Relaxed surfaces of BaPtIn (Pnma)

Miller indices refer to the conventional cell with roughly a = 7.8 Å, b = 4.6 Å, c = 8.7 Å. A slab's termination, or an adsorbate's site, needn't be the most stable one. Unless it was free, the lattice is the bulk crystal's, which may come from another functional.

A (101) slab with Ba4Pt2 beyond the crystal's formula (12 Ba, 8 In and 10 Pt atoms), relaxed in r2SCAN+rVV10:
30
Lattice="4.6618 0 0 0 11.6191 0 0 0 29.7598" pbc="T T F"
Ba 3.496 4.316 7.849
Ba 1.165 11.052 7.851
Pt 3.496 1.217 8.543
Ba 3.496 7.756 9.82
Pt 1.165 5.37 10.063
Ba 1.165 2.312 10.386
In 3.496 11.256 10.788
Pt 1.165 9.762 11.311
In 3.496 4.7 11.501
In 1.165 7.016 12.372
Pt 3.496 1.829 12.591
In 1.165 0.296 13.206
Ba 3.496 9.382 13.665
Pt 3.496 6.222 13.868
Ba 1.165 3.937 14.035
Ba 3.496 1.343 15.725
Pt 1.165 10.677 15.891
Ba 1.165 7.517 16.095
In 3.496 4.984 16.554
Pt 1.165 3.451 17.169
In 3.496 9.883 17.388
In 1.165 0.58 18.259
Pt 3.496 7.137 18.449
In 1.165 5.643 18.971
Ba 3.496 2.968 19.374
Pt 3.496 11.529 19.697
Ba 1.165 9.143 19.939
Pt 1.165 4.063 21.217
Ba 1.165 0.964 21.911
Ba 3.496 5.847 21.908

A (101) slab with Ba2In2 beyond the crystal's formula (16 Ba, 16 In and 14 Pt atoms), relaxed in r2SCAN+rVV10:
46
Lattice="9.3235 0 0 0 11.6191 0 0 0 25.747" pbc="T T F"
Ba 3.621 2.525 7.841
Ba 8.045 2.529 7.862
Ba 5.831 8.66 8.112
Ba 1.158 8.534 8.151
Pt 5.832 0.129 8.524
In 3.504 5.931 8.831
In 8.155 5.912 8.866
Pt 1.157 4.299 9.439
Pt 5.83 4.389 9.49
In 3.431 11.005 9.528
In 8.217 10.988 9.545
In 1.157 1.562 10.255
Pt 3.46 8.277 10.356
Pt 8.189 8.26 10.365
In 5.853 1.793 10.58
In 1.184 6.645 11.094
In 5.801 6.7 11.103
Ba 3.45 4.055 11.666
Ba 8.191 4.142 11.794
Pt 3.471 0.833 11.981
Pt 8.195 0.843 11.983
Ba 1.183 10.182 12.095
Ba 5.814 10.283 12.069
Ba 3.51 7.675 13.678
Ba 8.141 7.776 13.652
Pt 1.128 5.496 13.764
Pt 5.853 5.506 13.766
Ba 1.132 2.197 13.953
Ba 5.874 2.284 14.081
In 3.523 11.258 14.644
In 8.14 11.313 14.653
In 3.47 4.546 15.167
Pt 1.135 9.698 15.382
Pt 5.864 9.681 15.391
In 8.167 4.777 15.492
In 1.106 6.97 16.202
In 5.892 6.953 16.219
Pt 3.494 1.95 16.257
Pt 8.166 2.04 16.308
In 1.169 0.427 16.881
In 5.82 0.408 16.916
Pt 3.491 6.21 17.223
Ba 3.493 9.299 17.635
Ba 8.165 9.424 17.596
Ba 1.279 3.81 17.885
Ba 5.703 3.814 17.906

A (101) slab with Ba2In2 beyond the crystal's formula (8 Ba, 8 In and 6 Pt atoms), relaxed in r2SCAN+rVV10:
22
Lattice="4.6618 0 0 0 11.6191 0 0 0 25.747" pbc="T T F"
Ba 3.496 2.841 7.838
Ba 1.165 8.865 8.223
In 3.496 6.122 8.895
Pt 1.165 4.32 9.48
In 3.496 11.264 9.657
In 1.165 1.606 10.261
Pt 3.496 8.494 10.339
In 1.165 6.706 11.01
Ba 3.496 4.067 11.722
Pt 3.496 0.829 12.176
Ba 1.165 10.258 12.175
Pt 1.165 5.51 13.57
Ba 3.496 7.7 13.572
Ba 1.165 2.272 14.025
In 3.496 11.252 14.737
Pt 1.165 9.464 15.408
In 3.496 4.733 15.486
In 1.165 6.694 16.09
Pt 3.496 2.019 16.267
In 1.165 0.217 16.852
Ba 3.496 9.093 17.524
Ba 1.165 3.498 17.909

A (101) slab (8 Ba, 8 In and 8 Pt atoms), relaxed in r2SCAN+rVV10:
24
Lattice="4.6618 0 0 0 11.6191 0 0 0 25.747" pbc="T T F"
Ba 3.496 2.37 7.811
Ba 1.165 8.532 8.065
Pt 1.165 0.079 8.435
In 3.496 5.862 8.802
Pt 1.165 4.4 9.448
In 3.496 10.867 9.497
Pt 3.496 8.188 10.375
In 1.165 1.785 10.471
In 1.165 6.689 11.105
Ba 3.496 4.144 11.733
Pt 3.496 0.866 11.901
Ba 1.165 10.245 12.046
Ba 3.496 7.713 13.701
Pt 1.165 5.473 13.846
Ba 1.165 2.195 14.014
In 3.496 11.269 14.642
In 3.496 4.554 15.276
Pt 1.165 9.77 15.372
In 1.165 7.091 16.25
Pt 3.496 1.939 16.299
In 1.165 0.477 16.945
Pt 3.496 6.26 17.312
Ba 3.496 9.426 17.682
Ba 1.165 3.969 17.936

A (101) slab with Ba2 beyond the crystal's formula (18 Ba, 16 In and 16 Pt atoms), relaxed in r2SCAN+rVV10:
50
Lattice="4.6618 0 0 0 23.2381 0 0 0 28.9944" pbc="T T F"
Ba 1.165 22.098 7.885
Ba 3.496 18.874 9.301
Ba 3.496 7.687 9.536
Ba 1.165 2.495 9.714
Ba 1.165 13.63 9.692
Pt 1.165 16.765 10.053
Pt 1.165 5.488 10.225
In 3.496 22.906 10.302
In 3.496 11.063 10.519
Pt 1.165 21.3 10.758
In 3.496 15.96 11.12
Pt 1.165 9.665 11.188
In 3.496 4.661 11.325
Pt 3.496 1.934 11.978
In 1.165 18.636 11.961
Pt 3.496 13.359 12.067
In 1.165 7.106 12.318
In 1.165 0.372 12.539
In 1.165 11.935 12.829
Ba 3.496 21.02 13.1
Pt 3.496 17.746 13.387
Ba 3.496 9.426 13.515
Ba 1.165 15.517 13.639
Ba 1.165 3.943 13.816
Pt 3.496 6.189 13.764
Ba 3.496 1.337 15.178
Pt 1.165 22.329 15.23
Ba 3.496 13.001 15.355
Ba 1.165 19.092 15.479
Pt 1.165 10.772 15.608
Ba 1.165 7.498 15.895
In 3.496 16.583 16.166
In 3.496 4.908 16.455
In 3.496 21.412 16.677
Pt 1.165 15.159 16.927
Pt 1.165 3.346 17.016
In 3.496 9.882 17.033
In 1.165 0.619 17.669
Pt 3.496 18.853 17.806
In 1.165 12.558 17.874
Pt 3.496 7.218 18.237
In 1.165 17.455 18.475
In 1.165 5.613 18.692
Pt 3.496 23.03 18.769
Pt 3.496 11.753 18.942
Ba 3.496 2.785 19.28
Ba 3.496 14.888 19.302
Ba 1.165 20.831 19.458
Ba 1.165 9.644 19.694
Ba 3.496 6.42 21.109

A (101) slab with Ba2In4 beyond the crystal's formula (16 Ba, 18 In and 14 Pt atoms), relaxed in r2SCAN+rVV10:
48
Lattice="4.6618 0 0 0 23.2381 0 0 0 25.747" pbc="T T F"
Ba 3.496 2.694 7.717
Ba 3.496 13.953 7.848
In 1.165 0.07 7.907
Ba 1.165 8.636 8.045
Ba 1.165 19.807 8.122
Pt 1.165 11.735 8.489
In 3.496 6.01 8.806
In 3.496 17.334 8.907
Pt 1.165 4.477 9.41
In 3.496 22.337 9.365
In 3.496 10.911 9.562
Pt 1.165 16.001 9.574
In 1.165 1.78 10.316
Pt 3.496 8.256 10.378
Pt 3.496 19.679 10.433
In 1.165 13.401 10.562
In 1.165 6.723 11.079
In 1.165 18.28 11.264
Pt 3.496 0.874 11.643
Ba 3.496 4.142 11.662
Ba 3.496 15.746 11.873
Ba 1.165 21.849 11.932
Pt 3.496 12.466 11.985
Ba 1.165 10.248 12.088
Ba 3.496 7.711 13.659
Pt 1.165 5.492 13.762
Ba 3.496 19.347 13.815
Ba 1.165 2.212 13.874
Ba 1.165 13.816 14.085
Pt 1.165 17.084 14.104
In 3.496 22.916 14.483
In 3.496 11.235 14.668
In 3.496 4.557 15.185
Pt 1.165 21.517 15.314
Pt 1.165 9.702 15.369
In 3.496 16.178 15.431
Pt 3.496 1.958 16.173
In 1.165 7.047 16.185
Pt 3.496 13.481 16.337
In 1.165 18.859 16.382
In 1.165 0.624 16.84
In 1.165 11.948 16.941
Pt 3.496 6.223 17.258
Ba 3.496 21.39 17.625
Ba 3.496 9.323 17.702
In 3.496 17.888 17.84
Ba 1.165 4.005 17.899
Ba 1.165 15.264 18.03

A (101) slab with Ba4Pt2 beyond the crystal's formula (18 Ba, 14 In and 16 Pt atoms), relaxed in r2SCAN+rVV10:
48
Lattice="9.3235 0 0 0 11.6191 0 0 0 25.747" pbc="T T F"
Ba 3.486 1.908 7.591
Ba 8.151 2.393 7.754
Ba 1.047 8.704 8.058
Ba 5.932 8.714 8.079
Ba 3.493 5.68 8.32
Pt 1.167 0.056 8.435
Pt 5.817 0.073 8.487
In 8.156 5.951 8.773
Pt 1.007 4.308 9.463
Pt 5.975 4.33 9.468
In 3.486 10.798 9.575
In 8.161 10.994 9.604
Pt 3.486 8.118 10.333
Pt 8.159 8.289 10.398
In 1.217 1.746 10.487
In 5.766 1.774 10.517
In 1.144 6.678 11.027
In 5.841 6.702 11.044
Ba 8.147 4.144 11.736
Ba 3.495 4.194 11.668
Pt 3.485 0.843 11.963
Pt 8.173 0.86 11.994
Ba 1.154 10.224 12.088
Ba 5.834 10.261 12.123
Ba 3.489 7.697 13.624
Ba 8.17 7.734 13.659
Pt 1.151 5.479 13.753
Pt 5.838 5.496 13.784
Ba 1.176 2.195 14.011
Ba 5.829 2.145 14.079
In 3.483 11.256 14.703
In 8.179 11.28 14.72
In 3.558 4.565 15.23
In 8.106 4.594 15.26
Pt 1.165 9.669 15.349
Pt 5.837 9.841 15.414
In 1.163 6.965 16.143
In 5.837 7.16 16.172
Pt 3.349 2.009 16.279
Pt 8.317 2.031 16.284
In 1.168 0.388 16.974
Pt 3.507 6.266 17.26
Pt 8.156 6.283 17.312
Ba 5.83 0.659 17.427
Ba 3.391 9.244 17.668
Ba 8.277 9.254 17.689
Ba 1.172 3.946 17.992
Ba 5.837 4.431 18.156

A (101) slab with Ba6Pt2 beyond the crystal's formula (22 Ba, 16 In and 18 Pt atoms), relaxed in r2SCAN+rVV10:
56
Lattice="9.3235 0 0 0 11.6191 0 0 0 29.7598" pbc="T T F"
Ba 8.159 4.385 7.902
Ba 1.021 10.715 8.134
Ba 5.974 10.713 8.134
Pt 8.159 1.181 8.578
Ba 3.503 7.401 9.591
Ba 8.159 7.659 10.07
Ba 1.278 2.296 10.22
Ba 5.713 2.293 10.222
Pt 1.104 5.331 10.322
Pt 5.888 5.328 10.335
In 3.498 11.145 10.703
In 8.159 11.249 10.852
Pt 1.186 9.73 11.283
Pt 5.807 9.727 11.281
In 8.161 4.517 11.575
In 3.494 4.637 11.604
Pt 3.495 1.841 12.495
Pt 8.159 1.869 12.498
In 1.252 7.043 12.458
In 5.746 7.046 12.47
In 1.164 0.334 13.101
In 5.828 0.332 13.102
Ba 3.491 9.433 13.67
Ba 8.163 9.394 13.688
Pt 8.159 6.201 13.852
Pt 3.498 6.2 13.974
Ba 1.16 3.934 14.096
Ba 5.835 3.933 14.093
Ba 3.489 1.347 15.667
Ba 8.164 1.346 15.663
Pt 5.825 10.7 15.786
Pt 1.165 10.698 15.908
Ba 1.16 7.505 16.072
Ba 5.833 7.466 16.09
In 3.496 4.948 16.658
In 8.159 4.946 16.658
Pt 1.164 3.411 17.262
Pt 5.828 3.439 17.265
In 3.577 9.853 17.29
In 8.072 9.856 17.301
In 5.829 0.643 18.156
In 1.162 0.763 18.185
Pt 3.516 7.172 18.479
Pt 8.137 7.169 18.477
In 1.165 5.65 18.908
In 5.826 5.754 19.057
Pt 3.436 11.571 19.425
Pt 8.22 11.568 19.438
Ba 3.61 2.987 19.538
Ba 8.045 2.984 19.539
Ba 1.165 9.24 19.69
Ba 5.821 9.498 20.169
Pt 1.165 4.099 21.182
Ba 3.35 6.186 21.626
Ba 8.302 6.184 21.626
Ba 1.164 0.895 21.858

A (101) slab with Ba8Pt2 beyond the crystal's formula (24 Ba, 16 In and 18 Pt atoms), relaxed in r2SCAN+rVV10:
58
Lattice="9.3235 0 0 0 11.6191 0 0 0 29.7598" pbc="T T F"
Ba 8.16 4.295 7.826
Ba 3.497 4.657 7.858
Ba 5.885 10.849 8.101
Ba 1.108 10.853 8.097
Pt 8.158 1.151 8.552
Ba 8.159 7.681 9.854
Ba 3.496 7.798 9.937
Pt 1.177 5.365 10.054
Pt 5.817 5.363 10.058
Ba 1.158 2.315 10.372
Ba 5.836 2.316 10.37
In 8.158 11.244 10.842
In 3.497 11.288 10.818
Pt 1.172 9.756 11.308
Pt 5.821 9.753 11.311
In 3.496 4.68 11.52
In 8.159 4.658 11.515
In 1.159 6.992 12.402
In 5.834 6.991 12.401
Pt 3.496 1.891 12.549
Pt 8.158 1.868 12.55
In 1.176 0.313 13.18
In 5.816 0.309 13.183
Ba 3.494 9.381 13.694
Ba 8.159 9.376 13.667
Pt 3.494 6.209 13.882
Pt 8.161 6.197 13.889
Ba 1.166 3.935 14.064
Ba 5.827 3.929 14.054
Ba 8.158 1.345 15.696
Ba 3.496 1.351 15.705
Pt 1.163 10.702 15.871
Pt 5.829 10.69 15.878
Ba 1.164 7.523 16.093
Ba 5.829 7.518 16.066
In 3.507 4.971 16.577
In 8.148 4.967 16.579
Pt 1.166 3.412 17.21
Pt 5.827 3.389 17.211
In 3.49 9.908 17.359
In 8.164 9.907 17.358
In 1.164 0.622 18.245
In 5.828 0.6 18.24
Pt 3.503 7.146 18.449
Pt 8.152 7.143 18.452
In 5.827 5.611 18.942
In 1.165 5.655 18.918
Ba 3.487 2.964 19.39
Ba 8.166 2.965 19.388
Pt 3.507 11.536 19.702
Pt 8.146 11.535 19.706
Ba 5.827 9.101 19.823
Ba 1.164 9.218 19.906
Pt 1.165 4.129 21.207
Ba 8.215 6.046 21.662
Ba 3.439 6.05 21.659
Ba 5.826 0.623 21.902
Ba 1.163 0.985 21.934

A (101) slab with Ba4Pt2 beyond the crystal's formula (10 Ba, 6 In and 8 Pt atoms), relaxed in r2SCAN+rVV10:
24
Lattice="4.6618 0 0 0 11.6191 0 0 0 25.747" pbc="T T F"
Ba 3.496 2.032 7.609
Ba 1.165 8.919 8.003
Ba 3.496 5.81 8.264
Pt 1.165 0.127 8.475
Pt 1.165 4.277 9.501
In 3.496 10.938 9.646
Pt 3.496 8.231 10.332
In 1.165 1.74 10.568
In 1.165 6.712 10.961
Ba 3.496 4.199 11.654
Pt 3.496 0.827 12.031
Ba 1.165 10.225 12.135
Ba 3.496 7.733 13.612
Pt 1.165 5.512 13.716
Ba 1.165 2.14 14.093
In 3.496 11.246 14.786
In 3.496 4.599 15.179
Pt 1.165 9.727 15.415
In 1.165 7.02 16.101
Pt 3.496 2.062 16.246
Pt 3.496 6.213 17.272
Ba 1.165 0.529 17.483
Ba 3.496 9.039 17.744
Ba 1.165 4.307 18.138

A (101) slab with Ba2In4 beyond the crystal's formula (8 Ba, 10 In and 6 Pt atoms), relaxed in r2SCAN+rVV10:
24
Lattice="4.6618 0 0 0 11.6191 0 0 0 25.747" pbc="T T F"
Ba 3.496 2.647 7.748
In 1.165 0.116 7.925
Ba 1.165 8.285 8.123
In 3.496 5.857 8.941
In 3.496 10.788 9.422
Pt 1.165 4.443 9.536
In 1.165 1.767 10.387
Pt 3.496 8.149 10.441
In 1.165 6.68 11.242
Pt 3.496 0.863 11.739
Ba 3.496 4.107 11.814
Ba 1.165 10.233 11.98
Ba 3.496 7.725 13.767
Ba 1.165 2.232 13.933
Pt 1.165 5.476 14.008
In 3.496 11.279 14.505
Pt 1.165 9.809 15.306
In 3.496 4.572 15.36
Pt 3.496 1.896 16.211
In 1.165 7.17 16.325
In 1.165 0.482 16.806
Ba 3.496 9.673 17.624
In 3.496 6.223 17.822
Ba 1.165 3.692 17.999
